Relaxed point defects in WP6O9 (P63/mmc)

Each is one defect in a periodic cell, named by the atoms that it adds and removes. Nearby atoms may have rearranged, and its site needn't be the most stable one. Unless it was free, the lattice is the bulk crystal's, which may come from another functional.

W in place of one P atom (O54P35W7, charge -3, atomic moments summing to 2 μB), relaxed in r2SCAN:
96
Lattice="9.4913 5.4798 0 0 10.9596 0 0 0 12.0125" pbc="T T T"
W 0.005 2.598 0.074
O 5.038 2.96 1.306
O 1.945 8.416 1.252
O 4.45 8.438 1.3
O 7.541 13.899 1.254
O 1.409 3.068 1.441
P 4.82 4.567 1.425
O 6.33 5.114 1.365
O -0.001 5.191 1.402
P 3.189 7.429 1.402
O 8.091 8.549 1.441
P 1.579 10.028 1.411
P 4.672 10.042 1.426
O 3.16 10.59 1.372
P 6.3 12.91 1.402
P 7.912 15.514 1.411
P 1.539 4.602 1.489
P 7.947 10.08 1.49
O 4.53 4.664 3.016
O 9.488 6.925 3.033
O 3.197 7.179 3.002
O 1.364 9.997 3.009
O 4.969 10.134 3.016
O 6.296 12.653 3.002
O 8.12 15.476 3.011
O 1.801 4.878 3.06
O 7.689 10.357 3.061
P 9.489 7.334 4.439
O 1.256 2.974 4.61
P 1.507 4.532 4.589
P 4.811 4.537 4.588
O 6.338 5.09 4.648
P 3.181 7.385 4.593
O 8.232 8.454 4.612
P 1.627 9.99 4.569
P 4.682 10.016 4.588
P 7.983 10.012 4.59
O 3.154 10.571 4.639
P 6.307 12.864 4.592
P 7.865 15.468 4.572
O 5.059 2.937 4.718
O -0.001 5.122 4.717
O 4.43 8.417 4.723
O 1.932 8.396 4.761
O 7.555 13.874 4.764
W 3.184 5.492 6.024
W -0.001 10.928 6.025
W 6.306 10.971 6.026
O 1.931 2.55 7.17
O 7.562 8.025 7.167
O 9.49 11.338 7.269
P 1.625 0.965 7.393
O 4.415 2.571 7.395
P 3.144 3.579 7.438
O 6.33 5.873 7.374
P 1.513 6.413 7.431
P 4.806 6.439 7.436
P 7.864 6.441 7.393
O 1.254 8.003 7.416
O 5.08 8.049 7.406
P 0.001 9.073 7.435
P 6.352 9.057 7.44
O 3.158 11.354 7.376
P 4.684 11.919 7.437
P 7.974 11.894 7.432
O 8.24 13.484 7.423
O 1.364 1.013 8.967
O 2.984 3.754 9.038
O 1.719 6.135 8.995
O 4.483 6.269 8.996
O 8.115 6.49 8.972
O 6.525 9.227 9.039
O 0.008 9.432 8.988
O 7.768 11.612 8.993
O 5.005 11.755 8.995
P 7.879 6.319 10.549
O 1.261 7.982 10.534
P 1.6 11.81 10.546
O 8.232 13.462 10.523
P 3.145 3.576 10.637
O 6.317 5.812 10.566
P 1.516 6.403 10.572
P 4.808 6.405 10.573
O 5.11 8.016 10.641
P 0 9.036 10.572
P 6.352 9.053 10.637
O 3.171 11.307 10.571
P 4.687 11.89 10.576
P 7.969 11.883 10.57
O 4.389 2.542 10.651
O 9.49 11.333 10.737
O 1.902 2.474 10.881
O 7.584 7.942 10.895
W 9.488 16.306 11.912
W 3.188 5.518 12.004
W 6.306 10.997 11.998

W in place of one P atom (O54P35W7, charge -2, atomic moments summing to 0.9 μB), loosely relaxed in r2SCAN:
96
Lattice="9.4913 5.4798 0 0 10.9596 0 0 0 12.0125" pbc="T T T"
O 9.474 9.774 1.054
O 5.092 2.963 1.298
W 9.424 7.411 1.255
O 1.913 8.411 1.306
O 4.398 8.433 1.294
O 7.571 13.934 1.336
P 4.838 4.553 1.421
P 7.899 4.67 1.442
O 6.336 5.158 1.412
P 3.155 7.394 1.417
P 1.619 10.032 1.415
P 4.666 10.026 1.412
O 3.148 10.593 1.379
P 6.359 12.911 1.422
P 1.632 4.32 1.463
P 7.831 9.838 1.46
O 7.623 8.303 1.624
O 1.783 2.791 1.666
O 4.49 4.658 2.999
O 1.534 4.894 2.983
O 3.192 7.131 3.008
O 1.354 10.106 2.996
O 4.99 10.138 2.992
O 7.946 10.37 2.99
O 6.282 12.601 3.011
O 8.168 15.6 3.026
O 0.01 1.513 3.185
P 0.007 1.947 4.623
P 1.49 4.608 4.576
P 4.812 4.554 4.569
P 7.862 4.55 4.575
O 6.331 5.119 4.609
P 3.175 7.404 4.587
P 1.639 10.027 4.567
P 4.685 10.035 4.568
P 8.004 10.08 4.581
O 3.162 10.603 4.611
P 6.311 12.884 4.584
O 1.254 3.034 4.683
O 5.066 2.961 4.701
O 1.923 8.431 4.702
O 4.418 8.442 4.696
O 8.246 8.502 4.675
O 7.56 13.907 4.709
O 9.49 10.661 4.838
W 3.177 5.51 5.998
W 0.004 10.96 6.043
W 6.313 10.981 6
O 1.939 2.568 7.273
O 4.431 2.561 7.343
O 6.328 5.873 7.319
O 7.564 8.041 7.268
O 3.165 11.354 7.337
P 1.643 0.97 7.436
P 3.18 3.595 7.414
O 0.001 5.847 7.352
P 1.518 6.411 7.43
P 4.808 6.438 7.435
P 7.845 6.446 7.426
O 1.254 8.004 7.354
O 5.07 8.041 7.359
P 0.007 9.06 7.393
P 6.325 9.073 7.42
P 4.684 11.918 7.436
P 7.974 11.89 7.432
O 8.245 13.485 7.372
O 1.396 0.91 9.002
O 3.159 3.875 8.99
O 1.772 6.194 8.999
O 4.567 6.268 9.01
O 8.073 6.372 9
O 6.371 9.338 9
O 0.02 9.381 8.968
O 7.721 11.664 8.998
O 4.939 11.756 9.009
P 0.01 8.985 10.511
P 1.625 0.956 10.61
O 4.444 2.574 10.644
P 3.183 3.592 10.579
P 1.523 6.371 10.58
P 4.802 6.44 10.599
P 7.857 6.426 10.598
O 1.267 7.969 10.59
O 5.066 8.045 10.649
P 6.323 9.073 10.592
P 4.686 11.926 10.597
P 7.968 11.857 10.576
O 8.241 13.453 10.576
O 1.939 2.576 10.713
O -0.001 5.825 10.709
O 6.325 5.881 10.709
O 7.57 8.039 10.736
O 3.166 11.373 10.694
W 0.009 10.881 11.915
W 3.184 5.487 12.005
W 6.318 10.971 11.999

W in place of one P atom (O54P35W7, charge -4, atomic moments summing to 1 μB), loosely relaxed in r2SCAN:
96
Lattice="9.4913 5.4798 0 0 10.9596 0 0 0 12.0125" pbc="T T T"
W 3.228 5.603 0.014
O 8.34 8.517 0.953
O 1.545 3.017 1.087
O 6.318 5.102 1.342
O 1.927 8.441 1.276
O 7.515 13.871 1.328
P 1.606 4.516 1.447
P 3.152 7.426 1.44
P 1.541 10.029 1.443
P 8.037 9.954 1.377
O 3.117 10.613 1.407
P 6.282 12.888 1.445
P 7.874 15.498 1.442
O 5.022 2.961 1.478
P 4.818 4.59 1.451
O 0.068 5.127 1.501
O 4.409 8.463 1.493
P 4.63 10.07 1.457
O 1.894 4.465 3.043
O 4.585 4.827 3.04
O 3.002 7.105 3.037
O 7.674 9.896 2.971
O 4.951 10.29 3.029
O 6.411 12.528 3.031
O 0.045 1.691 3.083
O 1.335 10.012 3.059
O 8.027 15.516 3.075
P 0.013 1.86 4.543
O 0.004 5.088 4.527
P 7.982 9.94 4.542
O 5.067 2.942 4.558
P 1.521 4.476 4.594
P 4.818 4.552 4.592
P 3.151 7.388 4.599
O 4.407 8.429 4.565
P 1.617 10.003 4.617
P 4.669 10.033 4.576
P 6.316 12.852 4.592
P 7.856 15.467 4.637
O 3.144 10.583 4.67
O 6.332 5.084 4.787
O 1.931 8.42 4.836
O 7.549 13.867 4.813
O 1.248 2.955 4.92
O 8.247 8.418 4.876
W 3.182 5.496 6.022
W 6.328 10.953 6.018
W 9.484 16.407 6.049
O 4.453 13.499 7.127
O 0.02 5.84 7.196
O 5.112 8.043 7.157
O 3.198 11.344 7.316
P 3.259 3.593 7.43
O 6.304 5.875 7.45
P 1.522 6.397 7.445
P 4.793 6.475 7.434
P 6.338 9.06 7.429
P 4.704 11.925 7.439
P 7.995 11.852 7.426
O 2.009 2.573 7.502
P 7.853 6.411 7.463
O 1.256 7.989 7.457
O 7.583 8.027 7.457
P 1.671 11.916 7.483
O 8.241 13.444 7.454
P 9.488 14.533 7.482
O 3.646 3.917 8.956
O 1.682 6.087 9.012
O 8.183 6.209 8.993
O 4.478 6.601 9.008
O 6.155 9.311 9.013
O 7.837 11.495 8.99
O 1.417 11.676 8.985
O 4.901 11.998 9.03
O 9.469 14.86 9.025
O 1.621 3.446 10.179
P 3.096 3.78 10.496
O 6.287 5.848 10.515
O 1.224 7.975 10.535
O 7.681 8.008 10.527
O 8.182 13.409 10.484
P 1.427 0.832 10.645
P 7.866 6.276 10.57
P 1.515 6.417 10.603
P 4.809 6.493 10.605
P 6.382 9.084 10.606
P 7.956 11.839 10.582
P 4.512 11.906 10.642
P 9.421 14.483 10.608
O 3.106 11.196 10.654
O 0 5.839 10.823
O 4.017 2.481 10.888
O 5.201 8.042 10.878
W 0.307 2.594 11.55
W 6.294 10.993 12.006
W 9.376 16.198 11.98

W in place of one O atom (O53P36W7, charge +2, atomic moments summing to 1.8 μB), loosely relaxed in r2SCAN:
96
Lattice="9.4913 5.4798 0 0 10.9596 0 0 0 12.0125" pbc="T T T"
W 3.079 5.489 0.015
W 0.004 10.949 0.005
W 6.409 10.972 0.015
W 0 5.826 0.613
O 6.316 5.09 1.345
O 4.418 8.406 1.313
O 3.177 10.57 1.334
O 5.075 13.884 1.307
O 7.579 13.886 1.343
O 1.292 2.812 1.431
P 7.85 4.532 1.438
P 3.165 7.385 1.447
O 8.202 8.295 1.409
O 1.914 8.406 1.357
P 1.644 10.012 1.439
P 6.33 12.866 1.446
P 1.595 4.393 1.478
P 4.825 4.51 1.455
P 9.49 7.31 1.49
P 7.898 9.875 1.475
P 4.667 9.99 1.455
O 4.511 4.639 3.001
O 3.197 7.067 3.002
O 4.974 10.127 3.001
O 1.394 10.171 3.003
O 6.301 12.556 3.003
O 8.106 15.631 3.002
O 1.691 4.691 3.052
O 9.478 7.02 3.052
O 7.796 10.153 3.051
P -0.001 1.875 4.618
P 1.508 4.49 4.637
P 4.813 4.511 4.596
O 6.32 5.087 4.648
P 3.168 7.375 4.589
O 1.917 8.401 4.643
P 1.65 10.002 4.585
P 4.676 9.993 4.598
P 7.985 9.969 4.637
P 6.324 12.854 4.593
P 7.84 15.478 4.584
O 1.254 2.898 4.689
O 4.417 8.401 4.684
O 8.238 8.378 4.709
O 3.17 10.568 4.659
O 5.074 13.879 4.689
O 7.574 13.878 4.658
O 0 5.056 4.788
W 3.165 5.47 6.01
W 6.329 10.939 6.011
W 9.485 16.422 6.02
O 6.325 5.853 7.337
O 1.25 8.029 7.277
O 3.167 11.334 7.344
O 8.241 13.512 7.301
O 1.911 2.538 7.356
O 4.413 2.548 7.368
P 3.156 3.567 7.435
O 0.001 5.872 7.384
P 1.515 6.444 7.374
P 4.819 6.428 7.428
P 7.841 6.418 7.441
O 5.078 8.024 7.369
O 7.581 8.017 7.366
P 6.334 9.045 7.439
P 0.002 9.054 7.398
P 1.65 11.9 7.438
P 4.674 11.91 7.428
P 7.976 11.924 7.377
O 3.14 3.881 9.025
O 8.076 6.25 9.029
O 1.834 6.348 8.963
O 4.566 6.271 9.029
O 0.02 9.333 8.987
O 6.342 9.362 9.026
O 1.409 11.747 9.027
O 4.93 11.756 9.027
O 7.656 11.803 8.962
P 1.62 6.495 10.502
P 7.872 11.973 10.499
P 3.128 3.567 10.58
O 0.001 5.864 10.564
P 7.851 6.411 10.599
P 4.837 6.452 10.575
P 6.363 9.046 10.58
P -0.001 9.093 10.553
P 1.64 11.895 10.597
P 4.654 11.934 10.573
O 1.9 2.538 10.71
O 4.402 2.56 10.699
O 6.316 5.861 10.736
O 1.254 8.046 10.684
O 5.089 8.038 10.7
O 7.59 8.015 10.7
O 3.174 11.343 10.727
O 8.231 13.529 10.654

W in place of one O atom (O53P36W7, charge +4), loosely relaxed in r2SCAN:
96
Lattice="9.4913 5.4798 0 0 10.9596 0 0 0 12.0125" pbc="T T T"
W 6.316 10.935 0.007
W 9.456 5.503 0.068
O 9.475 10.488 1.135
O 5.029 2.905 1.228
P 0.247 1.955 1.268
O 4.41 8.415 1.265
O 7.53 13.841 1.326
P 4.739 4.481 1.425
P 1.526 4.639 1.427
O 6.288 5.062 1.407
P 3.183 7.386 1.437
P 4.683 9.994 1.427
P 7.959 10.072 1.439
O 3.164 10.581 1.377
P 6.244 12.82 1.419
P 7.761 15.401 1.359
O 1.408 2.985 1.461
O 1.911 8.422 1.459
P 1.67 10.005 1.455
O 8.293 8.355 1.618
O 4.456 4.53 3.003
O 1.577 4.911 3.004
W 8.496 6.657 2.99
O 3.295 7.064 3.002
O 4.981 10.084 3.003
O 1.301 10.313 3.003
O 7.84 10.376 3.004
O 6.194 12.609 3.002
O 8.129 15.566 3.004
O 8.285 8.359 4.398
O 1.398 2.986 4.544
O 1.911 8.423 4.545
P 4.738 4.478 4.581
P 1.523 4.638 4.582
O 6.287 5.06 4.598
P 3.182 7.388 4.566
P 1.668 10.007 4.551
P 4.683 9.996 4.579
P 7.958 10.071 4.57
O 3.163 10.582 4.629
P 6.245 12.817 4.586
P 7.761 15.401 4.647
P 0.233 1.956 4.732
O 4.409 8.417 4.74
O 7.529 13.841 4.68
O 5.03 2.903 4.777
O 9.472 10.494 4.87
W 9.455 5.509 5.938
W 3.149 5.499 6.004
W 6.313 10.939 6.009
O 7.573 8.018 7.232
O 1.89 2.521 7.263
O 6.321 5.848 7.31
O 1.237 8.062 7.265
O 3.158 11.322 7.304
O 8.224 13.529 7.326
O 4.388 2.543 7.44
P 3.14 3.583 7.439
P 1.516 6.448 7.446
P 7.798 6.446 7.426
O 5.076 8.018 7.43
P 6.325 9.04 7.444
O 9.49 11.372 7.439
P 1.687 11.912 7.443
P 4.675 11.914 7.45
P 7.963 11.899 7.446
P 4.802 6.423 7.45
P 9.474 14.493 7.451
O 2.991 3.871 9.008
O 4.564 6.176 9.009
O 8.085 6.334 9.009
O 1.833 6.429 9.011
O 6.467 9.325 9.009
O 0.023 9.378 9.009
O 4.904 11.65 9.009
O 1.397 11.754 9.008
O 7.633 11.829 9.009
O 4.389 2.542 10.578
P 3.139 3.58 10.576
P 1.514 6.449 10.575
P 4.803 6.425 10.567
P 7.799 6.448 10.591
O 5.076 8.019 10.587
P 6.326 9.041 10.574
O 9.488 11.372 10.582
P 1.688 11.91 10.572
P 4.676 11.913 10.569
P 7.961 11.898 10.573
P 9.472 14.492 10.567
O 6.322 5.849 10.708
O 3.158 11.32 10.714
O 8.222 13.528 10.69
O 1.89 2.519 10.753
O 7.574 8.019 10.786
O 1.235 8.064 10.755
W 3.149 5.491 12.006

W in place of one O atom (O53P36W7, charge -2), loosely relaxed in r2SCAN:
96
Lattice="9.4913 5.4798 0 0 10.9596 0 0 0 12.0125" pbc="T T T"
O 1.996 8.421 1.139
O 9.472 10.065 1.063
O 5.027 2.963 1.293
O 4.489 8.374 1.324
P 1.556 4.461 1.419
P 4.762 4.547 1.413
P 7.845 4.598 1.413
O 6.287 5.135 1.428
P 3.194 7.395 1.395
P 1.695 10.004 1.443
P 4.737 9.976 1.429
P 7.903 10.001 1.45
O 3.226 10.53 1.431
P 6.272 12.893 1.441
O 1.874 2.935 1.462
O 7.499 13.915 1.49
O 7.561 8.502 1.619
P 0.991 1.45 1.865
W 8.363 6.886 2.347
O 4.446 4.663 3.002
O 1.517 4.891 2.988
O 3.092 7.21 3.005
O 1.386 9.791 3.013
O 5.064 10.055 3.012
O 7.991 10.477 3.009
O 6.132 12.536 3.012
O 8.221 15.694 3.04
P 9.293 7.264 4.436
O 1.16 2.904 4.504
P 1.447 4.467 4.549
P 4.779 4.536 4.574
O 6.313 5.089 4.592
P 3.164 7.374 4.602
O 8.075 8.488 4.617
P 1.644 9.97 4.588
P 4.691 9.99 4.573
P 7.971 10.076 4.581
O 3.164 10.561 4.556
P 6.262 12.853 4.572
O 7.531 13.879 4.567
P 7.84 15.468 4.61
O 5.042 2.949 4.717
O 4.429 8.392 4.713
O 1.953 8.404 4.882
O 9.479 10.545 4.912
W 3.161 5.471 6.009
W 6.296 10.979 6.013
W 9.488 16.421 6.032
O 8.237 13.496 7.215
O 1.894 2.552 7.296
O 6.332 5.868 7.296
O 7.577 8.032 7.274
O 3.134 11.342 7.297
P 1.619 0.953 7.422
O 4.392 2.541 7.355
P 3.144 3.576 7.423
P 4.805 6.425 7.431
P 7.846 6.439 7.445
O 1.227 8.011 7.427
O 5.082 8.036 7.399
P 6.338 9.065 7.435
P 4.653 11.898 7.437
P 7.944 11.929 7.439
P 9.473 14.547 7.409
P 1.491 6.416 7.45
O 9.455 11.334 7.452
O 1.388 0.825 9.005
O 3.124 3.871 8.992
O 1.827 6.219 9.002
O 4.601 6.231 9.008
O 8.062 6.372 9.025
O 6.445 9.37 9.008
O 4.859 11.728 9.015
O 7.643 11.911 9.015
O 9.331 14.829 8.977
O 1.247 8.059 10.535
P 1.605 0.952 10.607
P 3.126 3.599 10.578
P 4.82 6.441 10.594
P 7.876 6.44 10.641
P 1.509 6.466 10.561
O 5.098 8.054 10.618
P 6.357 9.086 10.6
O 9.471 11.392 10.626
P 4.652 11.919 10.606
P 7.951 11.977 10.599
P 9.486 14.596 10.569
O 1.878 2.572 10.68
O 4.378 2.567 10.658
O 6.344 5.894 10.741
O 3.13 11.367 10.735
O 7.594 8.054 10.775
O 8.246 13.55 10.771
W 3.176 5.526 12.003
W 0.004 10.9 11.985
W 6.309 11.023 12.002

W in place of one O atom (O53P36W7, charge -4), loosely relaxed in r2SCAN:
96
Lattice="9.4913 5.4798 0 0 10.9596 0 0 0 12.0125" pbc="T T T"
W 0.003 0.04 0.006
W 9.012 11.207 0.381
O 1.128 2.999 1.339
O 1.923 8.455 1.304
O 3.118 10.63 1.303
O 7.591 14.039 1.29
P 0 1.915 1.446
P 7.788 4.603 1.437
P 1.375 4.741 1.383
O 6.315 5.169 1.378
P 3.169 7.406 1.415
O 8.045 8.119 1.436
P 7.757 9.741 1.412
P 1.62 10.032 1.41
O 4.874 2.974 1.513
P 4.761 4.445 1.459
O 4.399 8.472 1.482
P 4.634 10.081 1.453
P 7.405 12.415 1.475
O 1.849 4.633 3.02
O 8.116 4.708 3.049
O 3.072 7.096 3.001
O 1.43 10.183 3.023
O 4.847 10.347 3.033
O 0.043 1.612 3.064
O 4.586 4.91 3.064
O 7.506 9.819 3.083
O 6.792 12.492 3.081
P 1.517 4.549 4.533
P 4.853 4.539 4.547
P 6.473 12.867 4.547
O 5.19 13.898 4.514
P 0.054 1.901 4.62
P 7.876 4.58 4.615
P 3.171 7.399 4.556
O 4.42 8.454 4.595
P 7.94 9.937 4.58
P 1.647 10.028 4.602
P 4.681 10.069 4.6
O 9.45 10.553 4.566
O 1.276 2.949 4.729
O 6.365 5.125 4.741
O 1.928 8.438 4.67
O 8.288 8.367 4.842
O 3.154 10.601 4.777
O 7.656 13.959 4.819
W 0.033 0.024 6.039
W 3.179 5.503 6.006
W 6.337 10.966 6.034
O 1.235 8.071 7.135
O 1.919 2.576 7.321
O 4.41 2.599 7.303
O 6.367 5.88 7.291
O 5.089 8.02 7.299
P 3.151 3.624 7.44
O 0.047 5.908 7.358
P 4.831 6.416 7.417
P 1.566 6.504 7.391
O 7.585 8.046 7.431
P 0.026 9.084 7.449
P 6.319 9.083 7.438
O 3.18 11.383 7.429
P 4.712 11.955 7.449
O 8.254 13.545 7.424
P 1.654 0.984 7.465
P 7.869 6.452 7.455
P 8.002 11.93 7.495
O 1.912 6.65 8.942
O 1.336 0.913 9.025
O 3.105 3.909 9.011
O 4.638 6.227 8.98
O 8.104 6.224 9.018
O 0.232 9.283 9.029
O 6.247 9.4 8.986
O 7.769 11.755 9.036
O 5.001 11.869 9.008
O 0.416 5.237 10.318
O 7.882 13.816 10.427
P 1.563 6.222 10.482
P 1.628 0.988 10.619
O 4.405 2.589 10.646
P 3.172 3.619 10.63
P 4.807 6.415 10.601
P 7.837 6.478 10.603
O 5.034 8.017 10.612
O 7.536 8.059 10.616
P 6.233 9.109 10.582
O 3.143 11.368 10.595
P 4.667 11.934 10.604
P 7.687 12.168 10.632
P 9.364 14.507 10.604
O 1.93 2.575 10.746
O 6.349 5.878 10.703
O 0.795 7.75 10.902
W 3.217 5.547 11.99
W 6.2 10.91 11.972

W in place of one O atom (O53P36W7, charge +3, atomic moments summing to 0.9 μB), loosely relaxed in r2SCAN:
96
Lattice="9.4913 5.4798 0 0 10.9596 0 0 0 12.0125" pbc="T T T"
W 3.016 5.48 0.016
W 6.47 10.959 0.014
W 9.49 16.436 0.005
W 9.49 11.321 0.581
O 4.412 8.38 1.28
O 3.202 10.556 1.346
O 5.08 13.857 1.277
O 7.592 13.889 1.333
P 7.844 4.541 1.443
O 6.293 5.074 1.362
O 1.9 8.41 1.354
P 1.649 10.024 1.442
O 1.284 2.826 1.482
P 1.57 4.398 1.51
P 4.81 4.476 1.462
P 9.49 7.303 1.512
P 3.141 7.387 1.452
O 8.206 8.307 1.464
P 7.923 9.879 1.508
P 4.682 9.957 1.462
P 6.355 12.866 1.452
O 4.461 4.591 2.998
O 3.207 7.068 2.999
O 5.023 10.079 2.999
O 1.395 10.169 3
O 6.298 12.557 3
O 8.11 15.621 3.001
O 1.566 4.78 3.06
O 9.477 6.979 3.06
O 7.921 10.245 3.061
O 1.257 2.902 4.649
P 4.806 4.497 4.597
O 6.308 5.081 4.617
P 3.167 7.374 4.591
P 9.49 7.357 4.614
O 1.92 8.401 4.639
P 1.658 10.002 4.58
P 4.685 9.979 4.601
O 3.184 10.562 4.634
P 6.325 12.853 4.596
P 7.835 15.479 4.582
P 1.494 4.496 4.66
O 4.42 8.39 4.698
O 8.231 8.382 4.667
P 7.996 9.975 4.662
O 5.071 13.868 4.701
O 7.57 13.879 4.661
O -0.001 5.041 4.91
W 3.163 5.469 6.006
W 6.33 10.944 6.009
W 0.002 10.954 6.014
O 1.917 2.532 7.336
O 6.319 5.847 7.319
O 1.248 8.034 7.261
O 7.575 8.01 7.349
O 3.171 11.327 7.33
O 8.244 13.516 7.288
P 3.16 3.558 7.423
O 0.001 5.882 7.443
P 4.817 6.42 7.421
P 7.836 6.412 7.436
P 1.515 6.453 7.371
O 5.072 8.015 7.384
P 6.33 9.036 7.425
P 0.002 9.06 7.383
P 1.654 11.895 7.435
P 4.674 11.902 7.42
P 7.978 11.932 7.375
O 4.419 13.498 7.382
O 3.127 3.876 9.018
O 4.571 6.239 9.031
O 8.049 6.248 9.033
O 1.873 6.382 8.958
O 0.022 9.344 8.973
O 6.353 9.359 9.019
O 1.431 11.75 9.032
O 4.929 11.727 9.029
O 7.618 11.837 8.958
O 0 5.899 10.528
P 1.61 6.529 10.482
P 0.001 9.121 10.539
P 7.882 12.01 10.48
P 3.125 3.548 10.561
P 7.849 6.403 10.602
P 4.836 6.454 10.564
P 6.366 9.025 10.559
P 1.64 11.887 10.601
P 4.653 11.937 10.559
O 1.903 2.532 10.73
O 4.415 2.564 10.683
O 5.075 8.042 10.68
O 7.589 8.01 10.718
O 1.253 8.071 10.684
O 8.233 13.556 10.653
O 6.304 5.864 10.767
O 3.185 11.343 10.752

W in place of one O atom (O53P36W7, charge -1, atomic moments summing to 0.8 μB), loosely relaxed in r2SCAN:
96
Lattice="9.4913 5.4798 0 0 10.9596 0 0 0 12.0125" pbc="T T T"
O 9.458 10.018 1.066
O 1.974 8.376 1.161
O 5.034 2.955 1.301
O 4.475 8.371 1.307
P 1.54 4.482 1.423
P 4.757 4.537 1.413
P 7.828 4.592 1.391
O 6.282 5.13 1.391
P 3.203 7.371 1.403
P 1.685 9.944 1.432
P 4.724 9.972 1.431
O 3.204 10.504 1.428
P 6.283 12.891 1.441
O 1.867 2.931 1.513
P 7.887 9.974 1.467
O 7.516 13.923 1.479
O 7.544 8.458 1.641
P 1.033 1.499 1.757
W 8.406 6.859 2.287
O 4.467 4.666 3.002
O 8.186 4.77 3.04
O 1.511 4.913 2.982
O 3.118 7.199 3.007
O 1.361 9.813 3.002
O 5.054 10.052 3.009
O 7.984 10.454 3.015
O 6.163 12.537 3.01
P 9.315 7.319 4.427
O 1.165 2.924 4.48
O 3.157 10.56 4.546
P 1.449 4.496 4.553
P 4.778 4.533 4.581
O 6.31 5.086 4.626
P 3.166 7.376 4.605
P 1.641 9.967 4.581
P 4.685 9.992 4.573
P 7.969 10.079 4.595
P 6.269 12.856 4.573
O 7.545 13.879 4.564
P 7.833 15.463 4.625
O 5.045 2.946 4.709
O 4.425 8.397 4.724
O 8.091 8.49 4.653
O 1.943 8.397 4.855
O 9.479 10.56 4.908
W 3.161 5.474 6.003
W 6.291 10.982 6.012
W 9.479 16.428 6.015
O 8.229 13.51 7.248
O 1.893 2.556 7.282
O 6.332 5.875 7.315
O 7.572 8.04 7.292
O 3.139 11.348 7.289
P 1.629 0.962 7.407
O 4.396 2.553 7.364
P 3.142 3.581 7.421
P 1.492 6.421 7.45
P 4.802 6.427 7.434
O 1.232 8.02 7.419
O 5.073 8.036 7.403
P 6.327 9.068 7.439
O 9.457 11.345 7.446
P 4.655 11.911 7.438
P 7.945 11.934 7.445
P 9.476 14.546 7.413
P 7.845 6.45 7.45
O 1.407 0.827 8.998
O 3.101 3.861 8.996
O 1.819 6.235 9.007
O 4.587 6.227 9.012
O 8.082 6.371 9.033
O 6.418 9.378 9.012
O 4.866 11.733 9.016
O 7.648 11.897 9.025
O 9.362 14.846 8.991
P 1.638 0.959 10.583
P 3.135 3.596 10.577
P 4.823 6.44 10.591
P 1.508 6.458 10.566
P 7.872 6.459 10.638
O 1.242 8.055 10.562
O 5.083 8.05 10.618
P 6.339 9.084 10.597
O 9.472 11.386 10.643
P 4.665 11.926 10.602
P 7.951 11.961 10.604
P 9.473 14.568 10.57
O 1.885 2.562 10.702
O 4.39 2.571 10.655
O 6.346 5.896 10.733
O 3.145 11.361 10.736
O 7.586 8.065 10.769
O 8.235 13.545 10.77
W 3.167 5.508 12.003
W 0.028 10.926 11.992
W 6.31 11.009 12.007

P in place of one W atom (O54P37W5, charge +1), loosely relaxed in r2SCAN:
96
Lattice="9.4913 5.4798 0 0 10.9596 0 0 0 12.0125" pbc="T T T"
W 3.194 5.43 0.006
W 6.314 10.984 0
O 7.402 14.091 1.133
O 1.184 2.947 1.237
O 9.473 10.613 1.237
O 3.139 10.394 1.295
O 4.955 2.865 1.368
P 1.478 4.536 1.398
P 9.39 7.439 1.438
O 1.962 8.158 1.435
O 4.494 8.341 1.394
O 8.154 8.481 1.399
P 1.74 9.688 1.431
P 4.726 9.951 1.417
P 7.95 10.091 1.432
P 6.304 12.932 1.41
P 4.631 4.434 1.545
P 7.593 4.723 1.538
P 3.317 7.224 1.474
O 6.05 5.143 1.717
O 1.279 10.127 2.859
O 0.011 1.624 3.01
O 1.622 4.669 2.987
O 3.307 6.964 3.045
O 4.978 10.202 2.977
O 7.775 10.284 3.011
O 6.458 12.722 3
O 4.244 4.45 3.091
O 8.107 15.491 3.057
P 1.614 10.005 4.524
O 3.119 10.589 4.521
P 4.749 4.473 4.609
P 7.796 4.517 4.627
P 1.489 4.554 4.586
O 6.258 5.07 4.569
P 3.184 7.384 4.591
P 9.469 7.419 4.586
O 1.902 8.411 4.556
O 8.216 8.443 4.64
O 4.397 8.453 4.649
P 4.664 10.039 4.555
P 7.966 10.051 4.588
P 6.332 12.87 4.602
O 1.23 2.952 4.721
O 5.06 13.85 4.726
O 9.478 10.6 4.755
O 7.545 13.903 4.865
W 3.149 5.508 6.006
W 9.478 5.501 6.005
W 6.32 10.975 6.007
O 3.169 11.374 7.155
O 6.32 5.89 7.28
O 5.063 8.05 7.252
O 4.457 13.502 7.276
P 1.68 0.987 7.383
O 1.97 2.594 7.44
P 3.242 3.603 7.398
P 1.505 6.415 7.416
P 4.804 6.466 7.423
P 7.823 6.468 7.422
O 1.257 8.037 7.45
O 7.562 8.065 7.372
P 6.294 9.086 7.42
O 9.464 11.377 7.353
P 4.672 11.912 7.406
P 0.02 9.084 7.485
P 7.958 11.939 7.454
O 8.252 13.553 7.497
O 3.515 4.024 8.918
O 1.804 6.096 8.963
O 8.074 6.277 8.998
O 4.644 6.406 9.023
O 6.182 9.371 8.996
O 1.502 11.689 8.952
O 4.748 11.737 9.008
O 7.665 11.741 9.032
O 0.089 9.437 9.15
O 2.011 2.811 10.302
P 1.605 1.263 10.473
P 3.335 3.687 10.466
P 1.58 6.218 10.534
O 4.529 2.621 10.648
O 0.024 5.758 10.621
P 4.825 6.466 10.613
P 7.846 6.548 10.569
O 1.445 7.856 10.572
O 7.558 8.14 10.602
P 0.232 8.816 10.576
P 6.267 9.12 10.575
P 8.004 11.84 10.592
P 4.634 11.966 10.598
O 8.412 13.438 10.708
O 6.348 5.928 10.777
O 5.056 8.061 10.772
O 3.081 11.587 10.861
P 0.367 10.322 12.011
